Relaxed structures from a DFT study of NH2 adsorbed on Mo/Si-terminated tetragonal MoSi2(110)

They can include metastable forms and reference structures, such as a clean host or a free molecule. Learned potentials proposed many of the starting structures, and made any amorphous part.

A slab (H2Mo28NSi56), relaxed in rev-vdW-DF2 with the first 42 atoms held:
87
Lattice="12.0174 0 0 -6.0044 10.4182 0 0 0 22.5" pbc="T T F"
Si 10.746 0.245 6
Mo 8.155 0.744 6
Si 5.564 1.243 6
Si 3.021 1.733 6
Mo 0.43 2.232 6
Si 9.857 2.732 6
Si 7.314 3.222 6
Mo 4.723 3.721 6
Si 2.132 4.22 6
Si -0.411 4.71 6
Mo -3.002 5.209 6
Si 6.424 5.708 6
Si 3.881 6.198 6
Mo 1.29 6.697 6
Si -1.301 7.197 6
Si -3.844 7.686 6
Mo 5.583 8.186 6
Si 2.992 8.685 6
Si 0.449 9.175 6
Mo -2.142 9.674 6
Si -4.733 10.173 6
Mo 0 0 8.274
Si 9.426 0.499 8.274
Si 6.884 0.989 8.274
Mo 4.293 1.488 8.274
Si 1.702 1.988 8.274
Si -0.841 2.477 8.274
Mo 8.585 2.977 8.274
Si 5.994 3.476 8.274
Si 3.451 3.966 8.274
Mo 0.86 4.465 8.274
Si -1.731 4.964 8.274
Si 7.744 5.454 8.274
Mo 5.153 5.953 8.274
Si 2.562 6.452 8.274
Si 0.019 6.942 8.274
Mo -2.572 7.441 8.274
Si 6.854 7.941 8.274
Si 4.312 8.431 8.274
Mo 1.721 8.93 8.274
Si -0.871 9.429 8.274
Si -3.413 9.919 8.274
Mo 0.431 2.228 10.522
Mo 4.713 3.729 10.506
Mo 9.01 5.211 10.513
Mo 1.288 6.693 10.509
Mo 5.591 8.182 10.501
Mo -2.134 9.671 10.527
Si 10.754 0.242 10.555
Mo 8.154 0.754 10.553
Si 5.567 1.254 10.568
Si 3.019 1.732 10.569
Si 9.853 2.734 10.599
Si 7.323 3.223 10.587
Si 2.126 4.217 10.572
Si -0.414 4.708 10.56
Si 6.426 5.71 10.561
Si 3.873 6.204 10.559
Si -1.298 7.195 10.567
Si -3.838 7.688 10.568
Si 2.994 8.678 10.559
Si 0.454 9.179 10.581
Si -4.721 10.168 10.561
Mo 4.301 1.504 12.709
Mo 0.837 4.46 12.72
Mo 5.136 5.963 12.702
Mo -2.566 7.423 12.722
Mo 1.746 8.916 12.718
Mo -5.985 10.391 12.706
Si 9.485 0.423 12.778
Mo 8.563 2.998 12.797
Si 5.936 3.511 12.754
Si 3.46 3.973 12.823
Si -1.772 4.931 12.79
Si 7.747 5.463 12.827
Si 2.525 6.423 12.819
Si 0.056 6.944 12.812
Si 6.828 7.92 12.81
Si 4.35 8.426 12.803
Si -3.372 9.927 12.833
Si 1.665 1.978 12.853
Si -0.819 2.447 12.851
Si -0.897 9.418 12.867
Si 6.814 0.866 12.997
N 7.539 1.751 14.452
H 6.857 2.287 15.004
H 8.127 1.19 15.076

A slab (H2Mo28NSi56), relaxed in rev-vdW-DF2 with the first 42 atoms held:
87
Lattice="12.0174 0 0 -6.0044 10.4182 0 0 0 22.5" pbc="T T F"
Si 10.746 0.245 6
Mo 8.155 0.744 6
Si 5.564 1.243 6
Si 3.021 1.733 6
Mo 0.43 2.232 6
Si 9.857 2.732 6
Si 7.314 3.222 6
Mo 4.723 3.721 6
Si 2.132 4.22 6
Si -0.411 4.71 6
Mo -3.002 5.209 6
Si 6.424 5.708 6
Si 3.881 6.198 6
Mo 1.29 6.697 6
Si -1.301 7.197 6
Si -3.844 7.686 6
Mo 5.583 8.186 6
Si 2.992 8.685 6
Si 0.449 9.175 6
Mo -2.142 9.674 6
Si -4.733 10.173 6
Mo 0 0 8.274
Si 9.426 0.499 8.274
Si 6.884 0.989 8.274
Mo 4.293 1.488 8.274
Si 1.702 1.988 8.274
Si -0.841 2.477 8.274
Mo 8.585 2.977 8.274
Si 5.994 3.476 8.274
Si 3.451 3.966 8.274
Mo 0.86 4.465 8.274
Si -1.731 4.964 8.274
Si 7.744 5.454 8.274
Mo 5.153 5.953 8.274
Si 2.562 6.452 8.274
Si 0.019 6.942 8.274
Mo -2.572 7.441 8.274
Si 6.854 7.941 8.274
Si 4.312 8.431 8.274
Mo 1.721 8.93 8.274
Si -0.871 9.429 8.274
Si -3.413 9.919 8.274
Mo 8.159 0.741 10.512
Mo 0.435 2.225 10.517
Mo 4.73 3.727 10.516
Mo -3.005 5.217 10.523
Mo 1.305 6.694 10.517
Si -3.844 7.687 10.549
Mo 5.583 8.186 10.511
Mo -2.148 9.669 10.523
Si 10.749 0.236 10.57
Si 5.569 1.25 10.559
Si 3.021 1.739 10.568
Si 9.862 2.724 10.558
Si 7.316 3.222 10.561
Si 2.133 4.221 10.57
Si -0.399 4.717 10.554
Si 6.43 5.709 10.575
Si 3.881 6.202 10.572
Si -1.29 7.194 10.644
Si 2.991 8.683 10.572
Si 0.455 9.161 10.552
Si -4.725 10.17 10.574
Mo 4.302 1.514 12.709
Mo 8.593 2.955 12.704
Mo 0.844 4.463 12.717
Mo 5.168 5.968 12.723
Mo 1.697 8.934 12.717
Si -0.866 9.472 12.749
Mo 6.026 10.392 12.721
Si 9.405 0.477 12.821
Si 6.897 1.003 12.809
Si 1.687 1.988 12.836
Si -0.822 2.447 12.814
Si 5.992 3.494 12.818
Si 3.467 3.98 12.809
Si -1.736 4.916 12.751
Mo -2.543 7.433 12.811
Si 6.884 7.925 12.772
Si 4.331 8.43 12.819
Si 7.783 5.421 12.863
Si 2.523 6.459 12.86
Si -3.365 9.944 12.859
Si 0.1 6.922 13.174
N -1.081 7.152 14.592
H -1.243 6.332 15.187
H -0.923 7.976 15.183
